Relaxed surfaces of Cu44Ag6Cs2K (P3)

Miller indices refer to the conventional cell with roughly a = 5.0 Å, c = 40.5 Å. A slab's termination, or an adsorbate's site, needn't be the most stable one. Unless it was free, the lattice is the bulk crystal's, which may come from another functional.

A (0001) slab (6 Ag, 2 Cs, 44 Cu and 1 K atoms), relaxed in r2SCAN with the first 46 atoms held:
53
Lattice="5.0358 0 0 -2.5179 4.3611 0 0 0 52.4107" pbc="T T F"
Cu 0 1.458 13.353
Cu 2.518 1.454 13.353
Cu -1.255 3.632 13.353
Cu 1.255 3.632 13.353
Cu 0 0 15.412
Cu 2.518 0 15.417
Cu -1.259 2.181 15.417
Cu 1.259 2.181 15.417
Cu 1.258 0.726 17.484
Cu 3.778 0.726 17.484
Cu 0 2.907 17.486
Cu 2.518 2.908 17.484
Cu 0 1.453 19.557
Cu 2.518 1.454 19.554
Cu -1.259 3.634 19.557
Cu 1.259 3.634 19.557
Cu 0 0 21.627
Cu 2.518 0 21.625
Cu 1.259 2.18 21.625
Cu 3.776 2.18 21.625
Cu 1.26 0.727 23.696
Cu 3.776 0.727 23.696
Cu 0 2.907 23.693
Cu 2.518 2.907 23.696
Cu 0 1.455 25.765
Cu 2.518 1.454 25.771
Cu -1.258 3.634 25.765
Cu 1.258 3.634 25.765
Cu 0 0 27.825
Cu -1.256 2.182 27.84
Cu 1.256 2.182 27.84
Cu 0 4.358 27.84
Cu 1.249 0.721 29.893
Cu 3.787 0.721 29.893
Cu 0 2.907 29.935
Cu 2.518 2.919 29.893
Cu 2.518 1.454 31.864
Cu 0.001 1.453 32.004
Cu -1.26 3.634 32.004
Cu 1.259 3.636 32.004
Ag 0 0 34.281
Ag 0 2.907 34.301
Ag 2.518 1.454 34.367
Ag 1.661 0.012 36.692
Ag 4.195 1.433 36.692
Ag 1.698 2.916 36.692
Cs 2.518 1.454 8.248
Cu 0 2.907 11.247
Cu 1.251 0.722 11.306
Cu 3.785 0.722 11.306
Cu 2.518 2.917 11.306
Cs 0 2.907 39.868
K 0 0 44.203

A (0001) slab (6 Ag, 2 Cs, 44 Cu and 1 K atoms), relaxed in r2SCAN with the first 48 atoms held:
53
Lattice="5.0358 0 0 -2.5179 4.3611 0 0 0 52.4786" pbc="T T F"
Cs 2.518 1.454 12.607
Cu 1.251 0.722 15.72
Cu 3.785 0.722 15.72
Cu 0 2.907 15.669
Cu 2.518 2.916 15.72
Cu 0 1.458 17.771
Cu 2.518 1.454 17.771
Cu -1.255 3.632 17.771
Cu 1.255 3.632 17.771
Cu 0 0 19.83
Cu 2.518 0 19.834
Cu -1.259 2.181 19.834
Cu 1.259 2.181 19.834
Cu 1.258 0.726 21.901
Cu 3.778 0.726 21.901
Cu 0 2.907 21.903
Cu 2.518 2.908 21.901
Cu 0 1.453 23.974
Cu 2.518 1.454 23.971
Cu -1.259 3.634 23.974
Cu 1.259 3.634 23.974
Cu 0 0 26.044
Cu 2.518 0 26.043
Cu 1.259 2.18 26.043
Cu 3.776 2.18 26.043
Cu 1.26 0.727 28.113
Cu 3.776 0.727 28.113
Cu 0 2.907 28.11
Cu 2.518 2.907 28.113
Cu 0 1.455 30.182
Cu 2.518 1.454 30.189
Cu -1.258 3.634 30.182
Cu 1.258 3.634 30.182
Cu 0 0 32.243
Cu -1.256 2.182 32.258
Cu 1.256 2.182 32.258
Cu 0 4.358 32.258
Cu 1.249 0.721 34.31
Cu 3.787 0.721 34.31
Cu 2.518 2.919 34.31
Cu 0 2.907 34.352
Cu 2.518 1.454 36.281
Cu 0.001 1.453 36.421
Cu -1.26 3.634 36.421
Cu 1.259 3.636 36.421
Ag 0 0 38.698
Ag 0 2.907 38.718
Ag 2.518 1.454 38.784
K 0 0 8.26
Ag 1.66 0.014 41.109
Ag 4.193 1.431 41.109
Ag 1.7 2.916 41.109
Cs 0 2.907 44.235

A (10-12) slab (18 Ag, 6 Cs, 132 Cu and 3 K atoms), relaxed in r2SCAN with the first 67 atoms held:
159
Lattice="5.0358 0 0 0 41.3778 0 0 0 29.8132" pbc="T T F"
Cu 2.518 8.475 12.453
Cu 0.001 8.611 12.483
Cu 1.259 33.009 12.539
Cu 3.777 33.009 12.539
Cs 0 16.608 12.72
Cu 1.249 6.393 12.754
Cu 3.787 6.393 12.754
Cu 0 30.838 12.814
Cu 2.518 30.839 12.81
Cu 0 4.22 13.023
Cu 2.518 4.234 13.029
Ag 2.518 10.921 12.981
Cu 1.267 28.68 13.097
Cu 3.769 28.68 13.097
Cu 1.26 2.052 13.3
Cu 3.776 2.052 13.299
Ag 4.195 13.19 13.491
Cu 0 41.255 13.574
Cu 2.518 41.252 13.573
Cu 1.259 39.077 13.848
Cu 3.777 39.077 13.848
Cu 0 36.899 14.121
Cu 2.518 36.902 14.122
Ag 0 10.531 14.384
Cu 1.26 34.723 14.396
Cu 3.776 34.723 14.396
Cu 1.257 8.151 14.615
Cu 3.777 8.152 14.613
Cu 0 32.549 14.67
Cu 2.518 32.545 14.669
Cu 0 5.937 14.868
Cu 2.518 5.976 14.889
Ag 1.661 12.89 14.88
Cu 1.255 30.378 14.948
Cu 3.781 30.378 14.948
Cu 1.262 3.775 15.156
Cu 3.774 3.775 15.156
Cu 0 28.171 15.213
Cu 2.518 28.223 15.216
Cu 0 1.599 15.432
Cu 2.518 1.593 15.429
Cu 1.258 40.795 15.705
Cu 3.777 40.795 15.705
Ag 2.518 10.244 15.809
Cs 2.518 24.872 15.989
Cu 0 38.618 15.979
Cu 2.518 38.62 15.979
Ag 4.216 12.583 16.304
Cu 1.259 36.442 16.253
Cu 3.777 36.442 16.253
K 0 20.247 16.479
Cu 0 34.265 16.527
Cu 2.518 34.263 16.526
Cu 0 7.555 16.716
Cu 2.519 7.692 16.747
Cu 1.259 32.089 16.802
Cu 3.777 32.089 16.802
Cu 1.269 5.474 17.017
Cu 3.767 5.474 17.017
Cs 2.518 15.689 16.983
Cu 0 29.92 17.073
Cu 2.518 29.919 17.077
Ag 0 10.002 17.244
Cu 0 3.315 17.293
Cu 2.518 3.301 17.286
Cu 1.251 27.76 17.36
Cu 3.785 27.76 17.36
Cu 0.001 9.169 8.234
Cu 2.52 9.317 8.287
Cu 1.276 7.156 8.494
Cu 3.762 7.155 8.495
Cu 2.519 5.035 8.779
Cu 0.001 5.054 8.781
Ag 5.035 11.613 8.848
Cu 1.258 2.91 9.048
Cu 3.779 2.909 9.046
Cu 0 0.765 9.321
Cu 2.518 0.768 9.321
Ag 1.583 13.894 9.44
Cu 1.259 39.99 9.588
Cu 3.777 39.99 9.589
Cu 0 37.834 9.863
Cu 2.518 37.833 9.863
Ag 2.521 11.357 10.068
Cu 1.259 35.676 10.137
Cu 3.777 35.676 10.136
Cu 1.256 9.03 10.357
Cu 3.783 9.037 10.359
Cu 0 33.518 10.408
Cu 2.518 33.521 10.409
Cu 2.519 6.822 10.612
Cu 0 6.859 10.624
Ag 4.125 13.651 10.674
Cu 1.264 31.371 10.663
Cu 3.772 31.371 10.663
Cu 1.256 4.667 10.897
Cu 3.781 4.666 10.897
Cu 2.518 29.223 11.018
Cu 0 29.279 11.017
Cu 0 2.495 11.168
Cu 2.518 2.501 11.171
Cs 0.003 25.93 11.199
Cu 1.259 0.33 11.443
Cu 3.777 0.331 11.443
Ag 0.009 11.114 11.61
Cu 0 39.541 11.713
Cu 2.518 39.54 11.713
Cu 1.259 37.369 11.989
Cu 3.777 37.369 11.989
Ag 1.684 13.498 12.141
Cu 0 35.193 12.261
Cu 2.518 35.194 12.263
K 2.519 21.257 12.61
Cu 1.258 1.134 17.568
Cu 3.778 1.135 17.567
Ag 1.679 12.251 17.66
Cu 0 40.342 17.837
Cu 2.518 40.344 17.838
Cu 1.259 38.176 18.112
Cu 3.777 38.176 18.112
Cu 0 36.011 18.384
Cu 2.518 36.01 18.383
Ag 2.536 9.477 18.703
Cu 1.258 33.846 18.652
Cu 3.778 33.846 18.652
Cu 1.248 7.122 18.866
Cu 3.788 7.119 18.871
Cu 0 31.683 18.925
Cu 2.518 31.687 18.926
Cu 2.518 4.968 19.129
Ag 4.112 11.899 19.102
Cu 0 4.987 19.178
Cu 1.264 29.531 19.213
Cu 3.772 29.53 19.213
Cu 1.259 2.832 19.43
Cu 3.777 2.833 19.431
Cu 2.518 27.308 19.424
Cu 0 27.369 19.429
Cu 0 0.675 19.696
Cu 2.518 0.675 19.696
Ag 5.032 9.191 19.963
Cu 1.259 39.898 19.962
Cu 3.777 39.899 19.962
Cu 0 37.748 20.238
Cu 2.518 37.747 20.238
Ag 1.573 11.49 20.308
K 2.517 19.453 20.3
Cu 1.259 35.604 20.504
Cu 3.777 35.603 20.504
Cs 5.032 24.083 20.688
Cu 0 33.472 20.775
Cu 2.518 33.474 20.775
Cu 1.259 31.362 21.054
Cu 3.777 31.363 21.054
Cu 0 29.277 21.349
Cu 2.518 29.285 21.353
Cu 1.267 27.222 21.493
Cu 3.769 27.222 21.493
Cs 2.502 6.726 22.092

A (10-11) slab (18 Ag, 6 Cs, 132 Cu and 3 K atoms), relaxed in r2SCAN with the first 91 atoms held:
159
Lattice="5.0358 0 0 2.5179 40.6825 0 0 0 32.247" pbc="T T F"
Cu 2.518 9.399 12.526
Cu 5.037 9.537 12.542
Cu 3.781 31.443 12.712
Cu 6.291 31.443 12.712
Ag 2.518 11.887 12.794
Cu 2.518 39.747 12.874
Cu 5.036 39.745 12.873
Cu 1.249 7.36 13.043
Cu 3.787 7.36 13.043
Ag 4.195 14.197 13.064
Cu 2.518 29.328 13.204
Cu 5.036 29.276 13.207
Cu 3.777 37.611 13.375
Cu 6.295 37.611 13.375
Cu 2.518 5.242 13.543
Cu 5.036 5.227 13.538
Cu 2.518 35.472 13.874
Cu 5.036 35.474 13.875
Cu 1.26 3.1 14.041
Cu 3.776 3.1 14.041
Ag 5.036 11.646 14.23
Cs 2.518 26.076 14.324
Cu 3.777 33.339 14.376
Cu 6.295 33.339 14.376
Cu 2.518 0.963 14.541
Cu 5.036 0.966 14.542
Ag 1.661 14.044 14.477
Cu 1.257 9.304 14.71
Cu 3.777 9.304 14.707
Cu 2.518 31.21 14.878
Cu 5.036 31.21 14.873
Cu 3.776 39.512 15.042
Cu 6.295 39.512 15.042
Cu 5.036 7.129 15.194
Cu 2.518 7.169 15.21
K 5.036 21.528 15.296
Cu 3.785 29.093 15.385
Cu 6.287 29.093 15.385
Cu 2.518 37.374 15.542
Cu 5.036 37.377 15.543
Cu 1.262 5.009 15.706
Cu 3.774 5.009 15.706
Ag 2.518 11.509 15.678
Ag 4.216 13.888 15.926
Cu 3.778 35.238 16.044
Cu 6.294 35.238 16.044
Cu 2.518 2.867 16.207
Cu 5.036 2.874 16.209
Cs 2.518 17.048 16.275
Cu 2.518 33.105 16.544
Cu 5.036 33.101 16.544
Cu 1.258 0.732 16.709
Cu 3.777 0.732 16.709
Cu 5.036 8.931 16.862
Cu 2.519 9.07 16.878
Cu 3.773 30.975 17.048
Cu 6.299 30.975 17.048
Ag 5.036 11.419 17.13
Cu 2.518 39.278 17.209
Cu 5.036 39.28 17.21
Cu 1.269 6.893 17.379
Cu 3.767 6.893 17.38
Ag 1.677 13.729 17.4
Cu 2.518 28.808 17.543
Cu 5.036 28.86 17.54
Cu 3.777 37.143 17.711
Cu 6.295 37.143 17.711
Cu 2.518 4.76 17.874
Cu 5.036 4.774 17.879
Cu 2.518 35.006 18.211
Cu 5.036 35.005 18.21
Cu 1.258 2.633 18.377
Cu 3.778 2.633 18.377
Ag 2.518 11.178 18.566
Cs 5.036 25.608 18.66
Cu 3.777 32.871 18.712
Cu 6.295 32.871 18.712
Ag 4.179 13.577 18.813
Cu 2.518 0.498 18.878
Cu 5.036 0.495 18.877
Cu 1.259 8.836 19.043
Cu 3.775 8.836 19.046
Cu 2.518 30.742 19.209
Cu 5.036 30.742 19.214
Cu 3.777 39.044 19.378
Cu 6.294 39.044 19.378
Cu 2.518 6.661 19.53
Cu 5.036 6.701 19.546
K 2.518 21.061 19.632
Cu 3.769 28.625 19.721
Cu 6.302 28.625 19.721
Cu 5.04 9.602 8.246
Cu 2.522 9.763 8.29
Ag 5.008 12.09 8.602
Cu 1.278 7.637 8.727
Cu 3.762 7.638 8.729
Ag 1.551 14.436 8.962
Cu 2.519 5.564 9.236
Cu 5.037 5.583 9.235
Cu 1.258 3.483 9.725
Cu 3.779 3.483 9.724
Ag 2.493 11.974 9.851
Cu 2.518 1.384 10.221
Cu 5.036 1.382 10.222
Ag 4.088 14.274 10.198
Cu 1.251 9.701 10.379
Cu 3.784 9.715 10.379
Cu 3.777 39.951 10.716
Cu 6.295 39.951 10.716
Cu 2.519 7.546 10.871
Cu 5.035 7.581 10.878
Cs 4.692 17.509 11.154
Cu 2.518 37.833 11.218
Cu 5.036 37.833 11.217
Cu 1.256 5.436 11.379
Cu 3.781 5.436 11.38
Ag 5.044 11.914 11.411
K 2.417 22.078 11.353
Ag 1.66 14.381 11.695
Cu 3.777 35.707 11.718
Cu 6.295 35.707 11.718
Cu 2.518 3.314 11.878
Cu 5.036 3.307 11.876
Cu 2.518 33.575 12.216
Cu 5.036 33.578 12.216
Cu 1.26 1.186 12.376
Cu 3.776 1.187 12.376
Ag 5.02 10.995 19.928
Cu 2.518 36.929 19.878
Cu 5.036 36.927 19.877
Cu 1.257 4.55 20.043
Cu 3.778 4.551 20.044
Ag 1.64 13.269 20.113
Cu 3.776 34.806 20.37
Cu 6.296 34.806 20.37
Cu 2.518 2.417 20.535
Cu 5.036 2.415 20.535
Cu 2.518 32.686 20.868
Cu 5.036 32.691 20.868
Cu 1.259 0.29 21.031
Cu 3.777 0.291 21.031
Cu 3.782 30.577 21.377
Cu 6.289 30.577 21.378
Cu 2.518 38.858 21.536
Cu 5.036 38.857 21.536
Cu 5.036 28.383 21.821
Cu 2.518 28.456 21.82
Cu 3.777 36.749 22.028
Cu 6.295 36.749 22.028
Cs 2.498 8.774 22.283
Cu 2.518 34.653 22.521
Cu 5.036 34.655 22.521
Cu 3.777 32.58 23.019
Cu 6.295 32.58 23.019
Cs 2.494 25.295 23.216
Cu 2.518 30.531 23.529
Cu 5.036 30.538 23.53
Cu 3.784 28.496 23.889
Cu 6.287 28.498 23.889

A (10-13) slab (18 Ag, 6 Cs, 132 Cu and 3 K atoms), relaxed in r2SCAN with the first 78 atoms held:
159
Lattice="5.0358 0 0 2.5179 42.5114 0 0 0 30.3343" pbc="T T F"
Cu 1.249 5.402 12.43
Cu 3.787 5.402 12.43
Ag 1.698 12.547 12.434
Cu 1.26 1.028 12.538
Cu 3.776 1.028 12.537
Cu 2.518 3.226 12.488
Cu 5.036 3.213 12.48
Cu 3.776 39.154 12.646
Cu 6.295 39.154 12.646
Cu 2.518 41.347 12.593
Cu 5.036 41.345 12.591
Cu 2.518 36.959 12.7
Cu 5.036 36.962 12.701
Cu 2.518 32.576 12.81
Cu 5.036 32.571 12.809
Cu 3.778 34.766 12.755
Cu 6.294 34.766 12.755
Cu 2.518 28.165 12.912
Cu 5.036 28.217 12.919
Cu 3.773 30.388 12.869
Cu 6.299 30.388 12.869
Ag 2.518 9.884 13.11
Cs 5.036 15.569 13.421
K 2.518 20.155 13.376
Cs 5.036 24.805 13.352
Ag 4.195 12.09 13.845
Cu 5.036 4.736 14.488
Cu 2.518 4.772 14.512
Cu 1.257 6.964 14.458
Cu 3.777 6.965 14.456
Ag 5.036 9.355 14.466
Cu 2.518 0.358 14.611
Cu 5.036 0.364 14.614
Cu 1.262 2.556 14.557
Cu 3.774 2.556 14.557
Cu 2.518 38.483 14.721
Cu 5.036 38.485 14.722
Cu 3.776 40.677 14.666
Cu 6.295 40.677 14.666
Cu 2.518 34.097 14.83
Cu 5.036 34.096 14.829
Cu 3.777 36.291 14.776
Cu 6.295 36.291 14.776
Cu 2.518 29.719 14.937
Cu 5.036 29.718 14.941
Cu 3.777 31.905 14.885
Cu 6.295 31.905 14.885
Cu 3.769 27.542 15.006
Cu 6.302 27.542 15.006
Ag 1.661 11.653 15.197
Ag 2.518 8.926 15.856
Cu 5.036 6.161 16.489
Cu 2.519 6.293 16.533
Cu 2.518 1.87 16.629
Cu 5.036 1.884 16.637
Cu 1.269 4.06 16.579
Cu 3.767 4.06 16.58
Ag 4.216 11.205 16.583
Cu 2.518 40.003 16.741
Cu 5.036 40.005 16.742
Cu 3.776 42.197 16.687
Cu 6.296 42.197 16.687
Cu 5.036 35.617 16.85
Cu 3.777 37.812 16.796
Cu 6.294 37.812 16.796
Cu 3.776 33.424 16.905
Cu 6.295 33.424 16.905
Cu 2.518 35.62 16.851
Cu 3.781 29.046 17.018
Cu 6.291 29.046 17.018
Cu 2.518 31.229 16.958
Cu 5.036 31.234 16.96
Cu 5.036 26.823 17.061
Cu 2.518 26.875 17.068
Ag 5.036 8.542 17.259
K 5.036 18.812 17.526
Cs 2.518 23.463 17.502
Cs 2.518 14.227 17.57
Cu 5.047 8.559 8.145
Cu 2.521 4.431 8.334
Cu 5.038 4.454 8.338
Cu 1.287 6.562 8.253
Cu 3.759 6.564 8.254
Cu 2.527 8.763 8.267
Cu 2.519 0.148 8.449
Cu 5.037 0.145 8.449
Cu 1.259 2.302 8.392
Cu 3.781 2.302 8.391
Cu 3.778 40.492 8.498
Cu 6.295 40.492 8.498
Cu 3.777 36.157 8.607
Cu 6.295 36.157 8.607
Cu 2.518 38.325 8.554
Cu 5.036 38.325 8.553
Cs 2.51 26.433 8.68
Cu 3.783 31.829 8.72
Cu 6.289 31.829 8.72
Cu 2.518 33.988 8.661
Cu 5.036 33.993 8.661
Cu 2.518 29.727 8.887
Cu 5.036 29.655 8.874
Ag 4.951 10.848 9.118
Cu 2.52 6.041 10.335
Cu 5.036 6.076 10.346
Cu 1.25 8.264 10.279
Cu 3.781 8.284 10.287
Ag 2.445 10.662 10.288
Cu 1.257 3.872 10.411
Cu 3.782 3.87 10.411
Cu 2.519 1.691 10.465
Cu 5.037 1.684 10.462
Cu 3.778 42.017 10.518
Cu 6.295 42.017 10.518
Cu 3.777 37.655 10.624
Cu 6.295 37.655 10.624
Cu 2.518 39.837 10.569
Cu 5.036 39.837 10.569
Cu 3.778 33.292 10.733
Cu 6.294 33.292 10.733
Cu 2.518 35.473 10.677
Cu 5.036 35.474 10.678
Cu 2.518 31.118 10.827
Cu 5.036 31.108 10.811
Cu 3.782 28.878 10.871
Cu 6.29 28.879 10.871
Ag 4.194 12.728 11.124
Ag 5.058 10.181 11.791
Cu 2.517 7.505 12.315
Cu 5.035 7.602 12.368
Ag 1.632 10.759 17.919
Cu 2.525 3.332 18.649
Cu 1.278 5.493 18.575
Cu 3.788 5.493 18.582
Cu 1.262 1.166 18.701
Cu 3.78 1.166 18.702
Cu 5.043 3.34 18.653
Ag 2.556 7.887 18.661
Cu 3.778 39.324 18.807
Cu 6.295 39.324 18.807
Cu 2.519 41.5 18.754
Cu 5.037 41.502 18.755
Cu 3.776 34.974 18.915
Cu 6.295 34.974 18.915
Cu 2.518 37.147 18.863
Cu 5.036 37.145 18.863
Cu 3.777 30.667 19.035
Cu 6.295 30.667 19.035
Cu 2.518 32.81 18.972
Cu 5.036 32.813 18.972
Cu 3.781 26.472 19.095
Cu 6.291 26.472 19.095
Cu 2.518 28.55 19.118
Cu 5.036 28.553 19.117
Ag 4.06 10.379 19.235
Ag 5.079 7.39 19.851
Ag 1.481 9.721 20.536
K 2.532 17.409 21.325
Ag 3.92 9.111 21.631
Cs 5.078 12.584 22.05

A (10-12) slab (18 Ag, 6 Cs, 132 Cu and 3 K atoms), relaxed in r2SCAN with the first 72 atoms held:
159
Lattice="5.0358 0 0 0 41.3778 0 0 0 30.2077" pbc="T T F"
Cu 2.518 8.475 12.453
Cu 0.001 8.611 12.483
Cu 1.259 33.009 12.539
Cu 3.777 33.009 12.539
Cs 0 16.608 12.72
Cu 1.249 6.393 12.754
Cu 3.787 6.393 12.754
Cu 0 30.838 12.814
Cu 2.518 30.839 12.81
Cu 0 4.22 13.023
Cu 2.518 4.234 13.029
Ag 2.518 10.921 12.981
Cu 1.267 28.68 13.097
Cu 3.769 28.68 13.097
Cu 1.26 2.052 13.3
Cu 3.776 2.052 13.299
Ag 4.195 13.19 13.491
Cu 0 41.255 13.574
Cu 2.518 41.252 13.573
Cu 1.259 39.077 13.848
Cu 3.777 39.077 13.848
Cu 0 36.899 14.121
Cu 2.518 36.902 14.122
Ag 0 10.531 14.384
Cu 1.26 34.723 14.396
Cu 3.776 34.723 14.396
Cu 1.257 8.151 14.615
Cu 3.777 8.152 14.613
Cu 0 32.549 14.67
Cu 2.518 32.545 14.669
Cu 0 5.937 14.868
Cu 2.518 5.976 14.889
Ag 1.661 12.89 14.88
Cu 1.255 30.378 14.948
Cu 3.781 30.378 14.948
Cu 1.262 3.775 15.156
Cu 3.774 3.775 15.156
Cu 0 28.171 15.213
Cu 2.518 28.223 15.216
Cu 0 1.599 15.432
Cu 2.518 1.593 15.429
Cu 1.258 40.795 15.705
Cu 3.777 40.795 15.705
Ag 2.518 10.244 15.809
Cs 2.518 24.872 15.989
Cu 0 38.618 15.979
Cu 2.518 38.62 15.979
Ag 4.216 12.583 16.304
Cu 1.259 36.442 16.253
Cu 3.777 36.442 16.253
K 0 20.247 16.479
Cu 0 34.265 16.527
Cu 2.518 34.263 16.526
Cu 0 7.555 16.716
Cu 2.519 7.692 16.747
Cu 1.259 32.089 16.802
Cu 3.777 32.089 16.802
Cu 1.269 5.474 17.017
Cu 3.767 5.474 17.017
Cs 2.518 15.689 16.983
Cu 0 29.92 17.073
Cu 2.518 29.919 17.077
Ag 0 10.002 17.244
Cu 0 3.315 17.293
Cu 2.518 3.301 17.286
Cu 1.251 27.76 17.36
Cu 3.785 27.76 17.36
Cu 1.258 1.133 17.563
Cu 3.778 1.133 17.563
Ag 1.677 12.271 17.755
Cu 0 40.333 17.836
Cu 2.518 40.335 17.837
Cu 0.011 9.107 8.193
Cu 2.527 9.314 8.284
Cu 1.286 7.127 8.489
Cu 3.759 7.129 8.49
Cu 0.002 5.037 8.781
Cu 2.521 5.015 8.779
Ag 4.95 11.493 8.902
Cu 1.259 2.9 9.048
Cu 3.78 2.9 9.048
Cu 0.001 0.758 9.322
Cu 2.519 0.761 9.321
Cu 1.26 39.984 9.589
Cu 3.777 39.984 9.589
Cu 0 37.83 9.863
Cu 2.518 37.83 9.863
Ag 2.444 11.405 10.082
Cu 1.259 35.674 10.136
Cu 3.777 35.674 10.136
Cu 1.252 9.023 10.34
Cu 3.778 9.043 10.346
Cu 0 33.518 10.408
Cu 2.518 33.521 10.409
Cu 2.52 6.821 10.612
Cu 0 6.859 10.622
Ag 4.177 13.554 10.718
Cu 1.264 31.37 10.662
Cu 3.772 31.37 10.662
Cu 1.256 4.667 10.9
Cu 3.782 4.666 10.9
Cu 2.518 29.225 11.018
Cu 0 29.28 11.017
Cu 0.001 2.493 11.168
Cu 2.518 2.5 11.171
Cs 0.003 25.926 11.197
Cu 1.26 0.328 11.443
Cu 3.777 0.328 11.443
Ag 0.016 11.092 11.628
Cu 0 39.538 11.714
Cu 2.518 39.538 11.714
Ag 1.684 13.456 12.041
Cu 1.259 37.368 11.989
Cu 3.777 37.368 11.989
Cu 0 35.193 12.262
Cu 2.518 35.194 12.263
K 2.52 21.272 12.591
Cu 1.259 38.168 18.113
Cu 3.777 38.168 18.113
Cu 0 36.004 18.386
Cu 2.518 36.003 18.384
Ag 2.554 9.491 18.697
Cu 1.259 33.839 18.654
Cu 3.777 33.839 18.654
Cu 1.275 7.106 18.861
Cu 3.787 7.106 18.866
Cu 0 31.676 18.926
Cu 2.518 31.68 18.927
Cu 2.524 4.963 19.149
Ag 4.117 12.003 19.058
Cu 0.006 4.972 19.152
Cu 1.264 29.523 19.212
Cu 3.772 29.523 19.212
Cu 1.261 2.816 19.418
Cu 3.78 2.816 19.418
Cu 2.518 27.297 19.421
Cu 0 27.359 19.426
Cu 0.001 0.66 19.689
Cu 2.519 0.662 19.69
Ag 0.039 9.128 19.942
Cu 1.26 39.887 19.963
Cu 3.777 39.886 19.963
Cu 0 37.737 20.239
Cu 2.518 37.736 20.238
Ag 1.544 11.468 20.449
K 2.552 19.215 20.378
Cu 1.259 35.594 20.507
Cu 3.777 35.594 20.507
Cs 0.004 24.066 20.634
Cu 0 33.461 20.777
Cu 2.518 33.464 20.776
Cu 3.777 31.35 21.054
Cu 1.259 31.35 21.053
Cu 0 29.262 21.346
Cu 2.518 29.27 21.349
Cu 1.267 27.206 21.49
Cu 3.769 27.206 21.49
Ag 3.994 11.027 21.597
Cs 0.141 14.498 21.621
